Relaxed structures from a DFT study of an O vacancy near the interface of monoclinic HfO2(001) on amorphous SiO2

They can include metastable forms and reference structures, such as a clean host or a free molecule. Learned potentials proposed many of the starting structures, and made any amorphous part.

A periodic cell (Hf100O355Si78, charge +1, net moment 1 μB), relaxed in HSE06:
533
Lattice="11.5873 11.5557 0 -11.3424 11.5557 0 0 0 26.6217" pbc="T T T"
O 2.886 8.608 0.014
O 2.962 20.199 0.038
O -1.255 1.941 0.125
O 7.949 8.807 0.088
O -3.67 8.889 0.053
O -7.621 11.058 0.093
O 3.416 11.313 0.068
O -0.872 13.383 0.128
O 0.648 15.638 0.059
O 1.199 6.747 0.173
O 1.292 18.304 0.21
O 6.28 15.709 0.313
O -4.966 15.806 0.351
O -1.854 5.321 0.506
O 0.592 9.321 0.494
O 2.897 13.848 0.523
O -1.64 16.907 0.475
O 0.72 20.902 0.538
O 5.409 7.094 0.623
O 7.514 11.779 0.622
O -3.984 11.855 0.62
O -6.071 7.076 0.744
Hf 5.631 11.378 0.692
Hf 3.525 6.733 0.814
Hf 3.613 18.333 0.94
Hf -1.449 9.033 1.007
Hf -1.358 20.593 0.981
Hf 0.612 2.146 1.058
Hf -5.842 11.576 1.132
Hf 0.898 13.783 1.23
Hf -3.708 4.465 1.252
Hf -3.366 16.068 1.322
Hf -2.263 12.329 1.403
Hf 9.164 12.32 1.412
Hf 4.846 14.743 1.392
Hf 0.134 5.553 1.545
Hf -9.022 10.117 1.502
Hf 2.406 10.079 1.536
Hf -6.351 14.953 1.518
Hf 6.796 7.965 1.628
Hf 0.27 17.152 1.587
Hf -4.649 7.964 1.656
O -10.02 11.937 1.737
O 3.747 4.948 1.823
O 1.32 11.862 1.776
O 3.741 16.459 1.753
O -5.529 9.744 1.933
O 5.863 9.706 1.893
O -2.978 14.222 1.883
O 8.368 14.218 1.857
O -0.806 7.351 1.991
O -0.708 18.92 2.004
O 0.919 3.727 2.442
O -3.731 6.166 2.44
O -1.346 10.704 2.402
O 10.136 10.685 2.4
O 5.576 13.004 2.374
O 3.259 8.343 2.53
O -8.153 8.428 2.533
O -5.757 13.093 2.485
O 1.038 15.35 2.547
O -3.578 17.752 2.458
O -0.671 1.703 2.678
O -2.836 8.659 2.695
O 8.603 8.67 2.709
O 3.87 10.954 2.744
O -7.472 11.065 2.719
O 1.677 6.221 2.796
O -0.503 13.302 2.752
O 6.411 15.581 2.833
O 1.842 17.859 2.795
O -4.92 15.582 2.898
O -7.819 14.371 3.099
O -1.138 5.095 3.182
O 3.667 14.414 3.232
O -1.068 16.648 3.173
O 1.428 21.337 3.243
O 1.241 9.728 3.25
O -3.221 12.084 3.288
O 8.23 12.089 3.3
O 5.846 7.539 3.436
O -5.576 7.583 3.483
Hf -11.118 11.564 3.63
Hf 2.614 4.59 3.672
Hf -1.953 6.955 3.689
Hf 4.832 9.33 3.725
Hf 0.352 11.558 3.654
Hf 7.261 13.849 3.699
Hf 2.763 16.181 3.693
Hf -1.843 18.542 3.705
Hf -6.601 9.35 3.759
Hf -4.117 13.842 3.798
Hf 4.099 12.603 4.025
Hf -0.596 3.334 4.108
Hf 1.774 7.912 4.101
Hf -2.785 10.278 4.118
Hf 8.663 10.289 4.104
Hf -7.386 12.661 4.09
Hf 1.907 19.514 4.122
Hf -5.141 5.688 4.174
Hf -0.443 14.913 4.167
Hf -5.025 17.274 4.216
O -9.387 12.324 4.423
O 2.07 12.339 4.405
O -2.596 3.026 4.496
O 4.336 5.301 4.514
O -4.798 10.023 4.485
O 6.651 9.985 4.468
O 4.454 16.949 4.481
O -0.095 19.121 4.55
O -0.234 7.539 4.554
O -2.426 14.576 4.564
O -0.911 10.559 5.043
O 10.562 10.566 5.025
O 5.982 12.859 5.041
O 1.306 3.621 5.054
O -3.236 5.931 5.096
O 3.643 8.229 5.134
O -7.809 8.261 5.143
O -5.477 12.886 5.088
O 1.452 15.202 5.101
O -3.118 17.5 5.122
O -0.3 1.466 5.304
O -7.081 10.734 5.34
O 4.373 10.708 5.325
O -0.169 13.032 5.343
O 2.074 6.06 5.393
O -2.499 8.387 5.357
O -4.687 15.327 5.432
O 6.742 15.328 5.383
O 2.201 17.65 5.403
O -2.367 19.942 5.369
O -0.952 4.379 5.912
O 1.37 8.961 5.89
O -3.175 11.322 5.92
O 8.283 11.281 5.925
O 3.728 13.597 5.897
O -7.753 13.671 5.889
O -0.819 15.981 5.939
O 1.499 20.548 5.899
O -5.498 6.599 6.042
O 5.954 6.622 6.043
Hf 1.583 1.744 6.288
Hf -2.964 4.05 6.334
Hf -0.598 8.617 6.335
Hf -5.172 10.968 6.315
Hf 6.277 10.952 6.288
Hf 1.734 13.291 6.291
Hf -0.471 20.179 6.341
Hf 3.921 6.345 6.377
Hf -2.822 15.623 6.386
Hf 4.063 17.914 6.377
Hf 3.107 9.645 6.73
Hf -8.349 9.665 6.748
Hf -1.423 11.98 6.722
Hf 10.029 11.971 6.701
Hf 5.449 14.303 6.72
Hf 0.768 5.064 6.772
Hf -3.755 7.348 6.788
Hf -6.003 14.322 6.756
Hf 0.918 16.633 6.795
Hf -3.629 18.913 6.805
O 2.142 11.436 7.031
O -9.302 11.463 7.047
O -4.732 9.129 7.107
O 6.73 9.125 7.11
O 9.105 13.789 7.124
O 4.5 16.09 7.137
O 4.406 4.552 7.179
O -0.141 6.853 7.226
O -2.343 13.804 7.162
O -0.005 18.426 7.24
O -0.579 10.275 7.634
O -0.452 21.836 7.63
O 1.652 3.359 7.694
O -2.887 5.653 7.749
O -5.124 12.609 7.683
O 6.336 12.598 7.655
O 1.781 14.911 7.709
O -7.456 7.965 7.756
O 4.003 7.953 7.753
O -2.758 17.22 7.779
O 0.109 1.29 7.935
O -6.669 10.522 7.93
O 4.787 10.512 7.917
O 2.451 5.91 8.029
O -2.101 8.189 8.024
O 0.24 12.841 7.95
O -4.303 15.178 8.022
O 7.156 15.174 7.987
O 2.587 17.473 8.036
O -1.978 19.749 8.03
O 2.007 9.291 8.49
O -2.509 11.633 8.516
O 8.961 11.635 8.509
O -7.071 13.982 8.539
O 4.411 13.986 8.532
O 2.135 20.86 8.497
O -0.314 4.7 8.595
O -0.183 16.262 8.609
O -4.789 7.033 8.67
O 6.669 7.029 8.676
Hf -5.786 8.805 8.944
Hf 5.671 8.804 8.939
Hf -10.369 11.117 8.877
Hf 1.098 11.107 8.873
Hf -3.418 13.424 8.927
Hf 8.04 13.423 8.9
Hf 3.328 4.212 8.983
Hf 3.457 15.762 8.975
Hf -1.231 6.507 9.064
Hf -1.101 18.069 9.077
Hf 4.832 12.147 9.281
Hf -6.635 12.152 9.303
Hf 0.157 2.896 9.373
Hf -4.36 5.201 9.43
Hf -2.084 9.825 9.361
Hf 9.382 9.833 9.361
Hf 0.289 14.45 9.377
Hf 2.491 7.552 9.451
Hf -4.239 16.765 9.461
Hf 2.621 19.113 9.457
O -4.07 9.537 9.733
O 7.397 9.531 9.73
O -8.631 11.81 9.673
O 2.836 11.811 9.655
O -1.824 2.434 9.867
O 0.53 7.092 9.917
O -1.692 13.984 9.885
O -6.243 16.435 9.882
O 5.225 16.446 9.861
O 0.662 18.652 9.926
O -0.205 10.133 10.193
O 6.716 12.398 10.249
O -0.081 21.695 10.195
O 2.019 3.183 10.301
O -4.751 12.402 10.271
O 2.151 14.737 10.3
O -2.497 5.365 10.376
O -7.031 7.738 10.384
O 4.429 7.736 10.382
O -2.37 16.928 10.398
O 0.47 0.995 10.548
O -6.321 10.231 10.516
O 5.143 10.228 10.505
O 0.597 12.545 10.543
O 7.464 14.845 10.527
O 2.837 5.602 10.637
O -3.993 14.845 10.553
O 2.965 17.159 10.635
O -1.77 7.91 10.723
O -1.638 19.467 10.728
O 2.112 8.825 11.097
O -2.49 10.951 11.135
O 8.977 10.95 11.135
O -7.022 13.184 11.074
O 4.445 13.175 11.057
O 2.241 20.388 11.102
O -0.213 3.874 11.245
O -0.08 15.428 11.251
O -4.743 6.118 11.511
Hf -9.019 12.769 11.535
Hf 2.448 12.765 11.522
O -4.624 17.676 11.518
Hf -2.249 3.625 11.586
Hf 4.71 5.919 11.639
Hf -4.399 10.466 11.611
Hf 7.067 10.456 11.604
Hf -2.115 15.175 11.601
Hf 4.838 17.478 11.63
Hf 0.113 8.242 11.707
Hf 0.244 19.799 11.715
Hf -0.703 11.533 11.829
Hf 10.762 11.533 11.838
Hf -5.21 13.759 11.816
Hf 6.254 13.753 11.792
Hf -7.607 9.469 11.903
Hf 3.856 9.46 11.891
Hf 1.551 4.593 12.037
Hf 1.683 16.151 12.035
O -8.446 11.139 12.343
O 3.022 11.132 12.327
Hf -3.064 7.035 12.402
O -3.943 8.765 12.379
O 7.532 8.76 12.379
Hf -2.929 18.585 12.405
O -6.328 15.42 12.51
O 5.134 15.412 12.489
O 1.458 6.864 12.572
O 1.591 18.428 12.578
O -0.443 9.832 12.696
O -0.32 21.387 12.703
O -1.701 13.204 12.8
O 9.758 13.203 12.797
O 2.669 14.446 12.839
O 2.546 2.896 12.852
O -4.131 12.226 12.886
O 7.328 12.225 12.874
O -7.454 7.706 12.994
O 4.002 7.698 12.989
O 7.739 14.623 13.037
O -2.126 4.952 13.078
O -6.015 10.518 13.094
O 5.453 10.505 13.079
O 0.822 12.207 13.145
O -3.72 14.623 13.059
O -1.99 16.501 13.089
O -0.991 7.074 13.181
O -10.649 12.21 13.164
O -0.857 18.625 13.184
O 3.28 5.384 13.278
O 3.414 16.947 13.275
Si 4.122 14.66 13.541
O 0.457 4.774 13.648
Si 2.712 6.878 13.59
O -6.558 13.165 13.608
O 4.905 13.154 13.588
Si 8.369 13.257 13.646
Si -7.346 14.672 13.562
Si 2.845 18.44 13.596
Si -3.085 13.254 13.658
O 0.597 16.333 13.65
Si -0.89 5.583 13.937
Si -0.753 17.133 13.941
Si -6.311 11.617 14.248
Si 5.152 11.607 14.228
O 1.604 9.823 14.262
O 1.727 21.388 14.281
O -3.433 6.929 14.371
O -3.283 18.475 14.374
Si -10.638 11.289 14.486
Si 0.825 11.281 14.461
O -0.686 11.015 15.035
O 2.301 7.408 15.061
O 10.781 11.014 15.057
O -7.55 11.089 15.094
O 3.911 11.072 15.065
O -7.448 15.071 15.08
O 4.008 15.057 15.056
O 2.432 18.973 15.068
O -3.131 13.221 15.279
O 8.311 13.232 15.268
O -5.199 11.804 15.39
O 6.254 11.801 15.378
O -1.07 5.386 15.534
Si 1.617 8.803 15.534
O -2.492 9.09 15.539
O 8.967 9.085 15.549
O -0.934 16.921 15.536
Si 1.744 20.365 15.55
O -9.841 11.964 15.746
O 1.621 11.957 15.719
Si -3.264 7.668 15.777
Si -3.117 19.201 15.787
O 0.074 8.655 15.96
Si -1.115 9.772 15.994
O 0.2 20.212 15.979
Si -0.997 21.322 16.01
Si -4.443 12.937 16.242
Si 7.001 12.936 16.233
Si -8.565 11.142 16.333
Si 2.894 11.13 16.3
O -4.706 7.931 16.431
O -5.322 14.299 16.43
O 6.113 14.292 16.433
O 6.778 7.824 16.459
Si -6.715 15.138 16.507
Si 4.72 15.135 16.49
O -8.997 9.606 16.691
O 2.464 9.598 16.673
O 4.791 5.157 16.807
O 4.873 16.714 16.769
O -2.483 6.866 16.978
O -2.3 18.433 16.985
Si -1.243 5.84 17.074
Si -1.084 17.382 17.075
O -1.253 10.339 17.48
O 10.188 10.325 17.498
O 3.651 14.524 17.521
O 0.101 6.579 17.584
O -7.925 11.881 17.606
O 3.524 11.882 17.567
O -7.764 14.517 17.552
O 0.282 18.09 17.571
O -6.901 7.698 17.675
O 4.57 7.697 17.675
O -4.144 12.327 17.706
O 7.304 12.318 17.692
Si -5.403 8.331 17.815
Si 6.088 8.275 17.831
Si 4.169 6.144 17.938
O 6.351 9.856 17.918
Si 4.311 17.694 17.937
O -5.214 9.919 17.967
O 2.581 6.003 18.06
O -1.466 4.663 18.207
O -1.336 16.215 18.211
O 2.737 17.536 18.163
Si 3.187 13.249 18.376
Si -8.223 13.254 18.425
O 1.544 1.734 18.738
Si 7.028 11.078 18.728
O 1.612 13.273 18.692
Si 1.179 6.361 18.758
Si -4.438 11.101 18.753
Si 1.308 17.904 18.795
Si -1.406 10.582 19.052
Si 10.054 10.597 19.067
O 6.615 7.627 19.238
O -4.812 7.674 19.189
O 5.101 17.189 19.25
O 4.868 5.655 19.308
O -2.996 10.68 19.373
O 8.468 10.732 19.399
O -0.603 11.92 19.436
O 10.896 11.921 19.417
O 1.33 7.693 19.641
Si -0.761 4.363 19.669
O 0.648 5.159 19.697
O 4.075 13.278 19.706
Si -0.664 15.92 19.688
O 0.74 16.727 19.744
O 1.422 19.254 19.654
Si 0.396 1.468 19.849
Si 0.496 13.021 19.841
O -7.32 13.304 19.752
O -0.718 9.368 19.877
O 5.925 11.382 19.864
O -0.62 20.936 19.904
O -0.457 2.819 19.979
Si -5.326 6.408 20.047
O -5.443 11.474 19.956
O -0.346 14.377 19.995
Si 6.067 6.374 20.105
O -4.093 5.424 20.317
O -4.064 16.902 20.345
Si 0.714 8.906 20.479
O -9.676 10.111 20.453
O 1.807 10.111 20.453
Si 0.813 20.467 20.497
Si 4.921 12.328 20.689
Si -6.51 12.359 20.776
O -1.676 4.844 20.917
O -1.613 16.39 20.913
O -10.168 12.549 21.21
O 1.295 12.55 21.192
Si -3.142 4.977 21.54
O -6.014 6.799 21.473
O 5.414 6.764 21.55
O -7.68 11.504 21.546
O 5.939 13.247 21.525
Si -9.287 11.222 21.575
Si 2.177 11.229 21.578
O 3.781 11.53 21.559
Si -3.074 16.51 21.56
O -5.581 13.218 21.772
O 0.496 8.487 22.035
O 5.345 15.727 21.999
O 7.866 15.117 22.137
O -6.082 15.71 22.102
O 0.61 20.055 22.055
O -3.584 15.095 22.224
Si 6.368 14.528 22.377
Si -5.078 14.527 22.561
Si 5.14 17.234 22.555
Si 5.017 5.652 22.658
O -3.179 6.154 22.679
O -3.121 17.726 22.657
O -9.753 10.597 23.018
O 1.67 10.61 23.013
O 3.65 17.355 23.105
O 3.514 5.686 23.183
Si 0.697 9.339 23.387
Si 0.822 20.915 23.404
O -5.488 5.843 23.847
O 6.187 14.003 23.909
O -5.368 17.403 23.948
Si -4.088 6.596 23.951
O -0.736 9.812 23.956
Si -3.965 18.175 23.978
O -0.589 21.441 23.954
O -5.207 14.149 24.148
O 1.518 4.595 24.197
O -4.355 8.179 24.155
O 7.092 8.184 24.224
O 10.126 12.315 24.345
O -0.675 3.161 24.425
O -1.233 12.257 24.351
O -0.177 14.557 24.441
O 1.856 16.13 24.365
Si 3.071 4.833 24.492
O 8.248 10.418 24.514
O -3.232 10.452 24.483
O -7.011 12.253 24.456
O 1.287 8.41 24.571
O 3.64 12.992 24.591
O -7.63 14.895 24.643
Si 3.344 16.692 24.559
O 1.4 19.979 24.589
O -0.554 17.104 24.733
O -0.756 5.685 24.764
Si -1.694 10.771 24.805
Si 9.767 10.814 24.812
Si 4.935 13.968 24.905
O 4.297 15.437 24.943
Si 0.177 4.4 25.007
Si -6.559 13.74 24.959
Si -7.158 10.783 25.141
Si 0.461 15.905 25.066
Si -0.585 1.769 25.214
Si -4.217 9.398 25.211
Si -0.282 13.179 25.224
O -3.364 6.077 25.305
Si 7.252 9.404 25.29
O -3.122 17.656 25.26
O -5.639 10.178 25.475
O 5.914 10.159 25.741
O 1.23 12.665 25.683
O 3.538 17.744 25.71
Si -1.592 17.832 25.722
O 0.908 1.494 25.757
O 3.424 5.662 25.802
Si -1.834 6.275 25.787
O -1.426 7.791 26.045
Si 2.87 12.659 25.978
O -1.114 19.327 25.991
Si 1.362 8.229 26.161
Si 1.437 19.787 26.183
O -1.56 10.762 26.429
O 9.945 10.782 26.434
O 5.319 13.369 26.38
O 0.5 4.119 26.608
O -6.437 13.548 26.595
